Relaxed structures: Fm-3m Pd(110) on Pm-3m LaAlO3(110)

2 cells of Pd(110) on 1 of LaAlO3(110), with [001] along [001]; the film is strained by −3.1% and −3.1% in the plane and +4.4% along its normal. The learned potential PET-MAD placed the film on the substrate, for up to three pairs of terminations. DFT then relaxed up to 6 Å on each side of the interface, with the rest of the substrate held and the rest of the film rigid, and the same atoms of each slab alone.

The interface (Al7La7O21Pd18), relaxed in r2SCAN+rVV10:
53
Lattice="3.7748 0 0 0 5.3384 0 0 0 44.8" pbc="T T F"
O 1.888 4.324 6.813
O 0.001 2.528 7.714
La 0.001 5.275 7.778
Al 1.889 2.824 7.887
O 1.889 1.278 9.022
O 1.887 3.895 9.339
O 0 0.019 10.498
Al 1.888 0.003 10.497
La 3.773 2.647 10.523
O 1.888 1.38 11.791
O 1.89 4.064 11.905
La 0 0 13.173
O 0 2.669 13.173
Al 1.887 2.669 13.173
O 1.887 1.335 14.508
O 1.887 4.004 14.508
O 0 0 15.842
Al 1.887 0 15.842
La 0 2.669 15.842
O 1.887 1.335 17.177
O 1.887 4.004 17.177
La 0 0 18.512
O 0 2.669 18.512
Al 1.887 2.669 18.512
O 1.887 4.062 19.787
O 1.887 1.383 19.912
O 0 0.016 21.201
La 0 2.657 21.172
Al 1.887 5.323 21.198
O 1.887 3.869 22.362
O 1.887 1.217 22.687
Al 1.888 2.74 23.789
La 0 0.019 23.943
O 0 2.556 23.858
O 1.887 4.242 24.825
Pd 1.893 1.62 26.553
Pd 1.893 4.286 26.811
Pd 0.006 0.331 28.046
Pd 0.006 2.939 28.069
Pd 1.893 1.638 29.492
Pd 1.893 4.311 29.471
Pd 0.006 0.306 30.924
Pd 0.006 2.976 30.928
Pd 1.893 1.642 32.356
Pd 1.893 4.311 32.356
Pd 0.006 0.307 33.77
Pd 0.006 2.976 33.77
Pd 1.893 1.642 35.208
Pd 1.893 4.311 35.208
Pd 0.007 0.305 36.665
Pd 0.007 2.974 36.665
Pd 1.895 1.639 38.032
Pd 1.895 4.308 38.032

The strained slab of Fm-3m Pd(110) alone (Pd18), relaxed in r2SCAN+rVV10:
18
Lattice="3.7748 0 0 0 5.3384 0 0 0 25.6" pbc="T T F"
Pd 1.896 1.61 7.13
Pd 1.896 4.279 7.13
Pd 0.008 0.274 8.495
Pd 0.008 2.943 8.494
Pd 1.895 1.608 9.94
Pd 1.895 4.277 9.94
Pd 0.008 0.273 11.378
Pd 0.008 2.942 11.379
Pd 1.895 1.607 12.803
Pd 1.895 4.276 12.803
Pd 0.008 0.271 14.217
Pd 0.008 2.941 14.217
Pd 1.895 1.607 15.655
Pd 1.895 4.276 15.655
Pd 0.009 0.27 17.112
Pd 0.009 2.939 17.112
Pd 1.897 1.603 18.479
Pd 1.897 4.273 18.479
